Relaxed structures from a DFT study of the gas-phase oxidative addition CuCl + SiH2Cl2 → Cu(SiH2Cl)Cl2

They can include metastable forms and fragments. Learned potentials proposed many of the starting structures.

A free molecule (3 Cl, 1 Cu, 2 H and 1 Si atoms, triplet), relaxed in ωB97X-D3(BJ):
7
pbc="F F F"
Cu -0.022 1.463 -0.043
Cl -0.502 2.915 1.365
Cl 0.588 1.547 -2.045
Si 0.018 -1.106 0.04
H -0.977 -1.561 -0.956
H 1.406 -1.519 -0.263
Cl -0.51 -1.739 1.903
